Relaxed structures from a DFT study of AlCl3 adsorbed on bare NiO(100)

They can include metastable forms and reference structures, such as a clean host or a free molecule. Learned potentials proposed many of the starting structures, and made any amorphous part.

A slab (1 Al, 3 Cl, 48 Ni and 48 O atoms), relaxed in r2SCAN+rVV10 with the first 32 atoms held:
100
Lattice="11.7369 0 0 0 11.7369 0 0 0 25" pbc="T T F"
O 1.479 1.464 5
O 4.413 1.464 5
O 7.348 1.464 5
O 10.282 1.464 5
Ni 0.016 2.931 5.016
Ni 2.951 2.931 5.016
Ni 5.885 2.931 5.016
Ni 8.819 2.931 5.016
O 1.479 4.398 5
O 4.413 4.398 5
O 7.348 4.398 5
O 10.282 4.398 5
Ni 0.016 5.865 5.016
Ni 2.951 5.865 5.016
Ni 5.885 5.865 5.016
Ni 8.819 5.865 5.016
O 1.479 7.332 5
O 4.413 7.332 5
O 7.348 7.332 5
O 10.282 7.332 5
Ni 0.016 8.799 5.016
Ni 2.951 8.799 5.016
Ni 5.885 8.799 5.016
Ni 8.819 8.799 5.016
O 1.479 10.266 5
O 4.413 10.266 5
O 7.348 10.266 5
O 10.282 10.266 5
Ni 0.016 11.733 5.016
Ni 2.951 11.733 5.016
Ni 5.885 11.733 5.016
Ni 8.819 11.733 5.016
Ni 4.404 1.471 7.04
O 5.873 2.939 7.049
Ni 1.46 1.46 7.065
Ni 7.333 1.464 7.056
Ni 10.266 1.462 7.055
O 2.929 2.934 7.054
O 8.798 2.931 7.055
O 11.727 2.932 7.056
Ni 1.461 4.396 7.055
Ni 4.399 4.398 7.056
Ni 7.335 4.4 7.054
Ni 10.264 4.395 7.057
O 2.93 5.862 7.055
O 5.865 5.864 7.055
O 8.8 5.866 7.057
O 11.725 5.863 7.053
Ni 1.464 7.33 7.053
Ni 4.396 7.331 7.056
Ni 7.33 7.329 7.057
Ni 10.264 7.329 7.052
O 0.016 8.821 7.071
O 2.911 8.816 7.098
O 5.865 8.794 7.056
O 8.796 8.791 7.053
Ni 1.467 10.273 7.061
Ni 4.395 10.262 7.067
Ni 7.33 10.264 7.055
Ni 10.261 10.266 7.05
O 0.01 11.715 7.095
O 2.914 11.719 7.09
O 5.867 11.732 7.055
O 8.795 11.734 7.055
O 1.435 1.476 9.096
O 4.43 1.512 9.055
O 7.321 1.463 9.113
O 10.225 1.477 9.098
Ni 2.913 2.941 9.099
Ni 5.861 2.944 9.094
Ni 8.775 2.932 9.102
Ni 11.712 2.932 9.102
O 1.448 4.395 9.112
O 4.382 4.401 9.113
O 7.32 4.4 9.114
O 10.246 4.395 9.117
Ni 11.711 5.847 9.097
Ni 2.907 5.851 9.099
Ni 5.85 5.858 9.101
Ni 8.774 5.858 9.102
O 1.419 7.316 9.075
O 4.397 7.302 9.096
O 7.315 7.327 9.116
O 10.238 7.317 9.105
Ni 11.655 8.742 9.099
Ni 5.851 8.795 9.101
Ni 8.763 8.794 9.097
O 10.233 10.238 9.072
O 4.403 10.255 9.098
O 7.316 10.265 9.112
Ni 5.859 11.734 9.1
Ni 8.77 11.728 9.099
Ni 11.637 0.033 9.182
Ni 3.016 0.089 9.16
Ni 2.959 8.72 9.192
O 1.453 10.27 9.383
Al 1.658 10.463 11.136
Cl 3.135 0.228 11.6
Cl 2.474 8.583 11.764
Cl 11.502 11.202 11.802

A slab (1 Al, 3 Cl, 48 Ni and 48 O atoms), relaxed in r2SCAN+rVV10 with the first 32 atoms held:
100
Lattice="11.7369 0 0 0 11.7369 0 0 0 25" pbc="T T F"
O 1.479 1.464 5
O 4.413 1.464 5
O 7.348 1.464 5
O 10.282 1.464 5
Ni 0.016 2.931 5.016
Ni 2.951 2.931 5.016
Ni 5.885 2.931 5.016
Ni 8.819 2.931 5.016
O 1.479 4.398 5
O 4.413 4.398 5
O 7.348 4.398 5
O 10.282 4.398 5
Ni 0.016 5.865 5.016
Ni 2.951 5.865 5.016
Ni 5.885 5.865 5.016
Ni 8.819 5.865 5.016
O 1.479 7.332 5
O 4.413 7.332 5
O 7.348 7.332 5
O 10.282 7.332 5
Ni 0.016 8.799 5.016
Ni 2.951 8.799 5.016
Ni 5.885 8.799 5.016
Ni 8.819 8.799 5.016
O 1.479 10.266 5
O 4.413 10.266 5
O 7.348 10.266 5
O 10.282 10.266 5
Ni 0.016 11.733 5.016
Ni 2.951 11.733 5.016
Ni 5.885 11.733 5.016
Ni 8.819 11.733 5.016
Ni 10.258 4.406 7.039
O 8.79 5.875 7.048
O 0.011 0.014 7.095
O 2.908 0.018 7.073
Ni 1.451 1.472 7.061
Ni 4.399 1.464 7.054
Ni 7.334 1.461 7.055
Ni 10.266 1.46 7.062
O 0.006 2.917 7.089
O 2.911 2.913 7.097
O 5.866 2.93 7.056
O 8.794 2.93 7.054
Ni 1.467 4.395 7.066
Ni 4.398 4.396 7.055
Ni 7.332 4.399 7.056
O 2.936 5.866 7.056
O 5.866 5.865 7.055
O 11.734 5.869 7.054
Ni 1.466 7.33 7.055
Ni 4.401 7.33 7.057
Ni 7.33 7.335 7.054
Ni 10.266 7.333 7.057
O 2.938 8.798 7.053
O 5.864 8.8 7.057
O 8.799 8.798 7.055
O 11.734 8.797 7.056
Ni 1.463 10.265 7.054
Ni 4.4 10.264 7.05
Ni 7.335 10.263 7.057
Ni 10.268 10.265 7.055
O 5.866 11.726 7.053
O 8.797 11.727 7.055
O 4.403 1.434 9.078
O 10.235 1.45 9.094
O 7.32 1.462 9.112
Ni 5.862 2.926 9.1
Ni 8.773 2.932 9.099
O 1.461 4.411 9.097
O 4.413 4.413 9.096
O 7.315 4.397 9.113
O 10.204 4.448 9.054
Ni 2.915 5.867 9.101
Ni 5.853 5.868 9.101
Ni 8.767 5.878 9.093
Ni 11.715 5.876 9.1
O 1.451 7.33 9.112
O 4.388 7.33 9.116
O 7.314 7.336 9.114
O 10.252 7.336 9.113
Ni 2.917 8.781 9.096
Ni 5.853 8.792 9.102
Ni 8.779 8.794 9.101
Ni 11.72 8.786 9.1
O 10.241 10.238 9.098
O 1.477 10.252 9.077
O 4.397 10.251 9.104
O 7.32 10.261 9.116
Ni 2.974 11.676 9.105
Ni 5.867 11.728 9.097
Ni 8.78 11.73 9.101
Ni 3.002 2.968 9.192
Ni 11.62 3.023 9.155
Ni 11.679 11.658 9.182
O 1.447 1.466 9.385
Al 1.25 1.676 11.138
Cl 11.483 3.151 11.598
Cl 3.133 2.484 11.768
Cl 0.507 11.523 11.809

A slab (48 Ni and 48 O atoms), relaxed in r2SCAN+rVV10 with the first 32 atoms held:
96
Lattice="11.7369 0 0 0 11.7369 0 0 0 21" pbc="T T F"
O 1.479 1.464 5
O 4.413 1.464 5
O 7.348 1.464 5
O 10.282 1.464 5
Ni 0.016 2.931 5.016
Ni 2.951 2.931 5.016
Ni 5.885 2.931 5.016
Ni 8.819 2.931 5.016
O 1.479 4.398 5
O 4.413 4.398 5
O 7.348 4.398 5
O 10.282 4.398 5
Ni 0.016 5.865 5.016
Ni 2.951 5.865 5.016
Ni 5.885 5.865 5.016
Ni 8.819 5.865 5.016
O 1.479 7.332 5
O 4.413 7.332 5
O 7.348 7.332 5
O 10.282 7.332 5
Ni 0.016 8.799 5.016
Ni 2.951 8.799 5.016
Ni 5.885 8.799 5.016
Ni 8.819 8.799 5.016
O 1.479 10.266 5
O 4.413 10.266 5
O 7.348 10.266 5
O 10.282 10.266 5
Ni 0.016 11.733 5.016
Ni 2.951 11.733 5.016
Ni 5.885 11.733 5.016
Ni 8.819 11.733 5.016
Ni 1.464 1.464 7.058
Ni 4.398 1.464 7.058
Ni 7.332 1.464 7.059
Ni 10.266 1.464 7.058
O 2.931 2.931 7.059
O 5.865 2.931 7.059
O 8.799 2.931 7.059
O 11.733 2.931 7.059
Ni 1.463 4.398 7.059
Ni 4.398 4.398 7.059
Ni 7.332 4.398 7.059
Ni 10.266 4.398 7.059
O 2.931 5.865 7.059
O 5.865 5.865 7.059
O 8.799 5.865 7.059
O 11.733 5.865 7.059
Ni 1.463 7.332 7.058
Ni 4.398 7.332 7.059
Ni 7.332 7.332 7.059
Ni 10.266 7.332 7.059
O 2.931 8.799 7.058
O 5.865 8.799 7.059
O 8.799 8.799 7.059
O 11.733 8.799 7.059
Ni 1.464 10.266 7.059
Ni 4.398 10.266 7.058
Ni 7.332 10.266 7.059
Ni 10.266 10.266 7.058
O 2.931 11.734 7.058
O 5.865 11.733 7.059
O 8.799 11.733 7.059
O 11.733 11.734 7.058
O 1.448 1.464 9.117
O 4.382 1.464 9.117
O 7.316 1.464 9.118
O 10.25 1.464 9.117
Ni 2.911 2.931 9.102
Ni 5.845 2.931 9.102
Ni 8.779 2.931 9.102
Ni 11.713 2.931 9.102
O 1.448 4.398 9.117
O 4.382 4.398 9.118
O 7.316 4.398 9.118
O 10.25 4.398 9.118
Ni 2.911 5.865 9.102
Ni 5.845 5.865 9.102
Ni 8.779 5.865 9.102
Ni 11.713 5.865 9.102
O 1.448 7.332 9.117
O 4.382 7.332 9.117
O 7.316 7.332 9.118
O 10.25 7.332 9.117
Ni 2.911 8.799 9.101
Ni 5.845 8.799 9.102
Ni 8.779 8.799 9.102
Ni 11.713 8.799 9.101
O 1.448 10.267 9.115
O 4.382 10.267 9.117
O 7.316 10.266 9.118
O 10.25 10.266 9.117
Ni 2.911 11.733 9.101
Ni 5.845 11.734 9.102
Ni 8.779 11.733 9.102
Ni 11.713 11.734 9.1
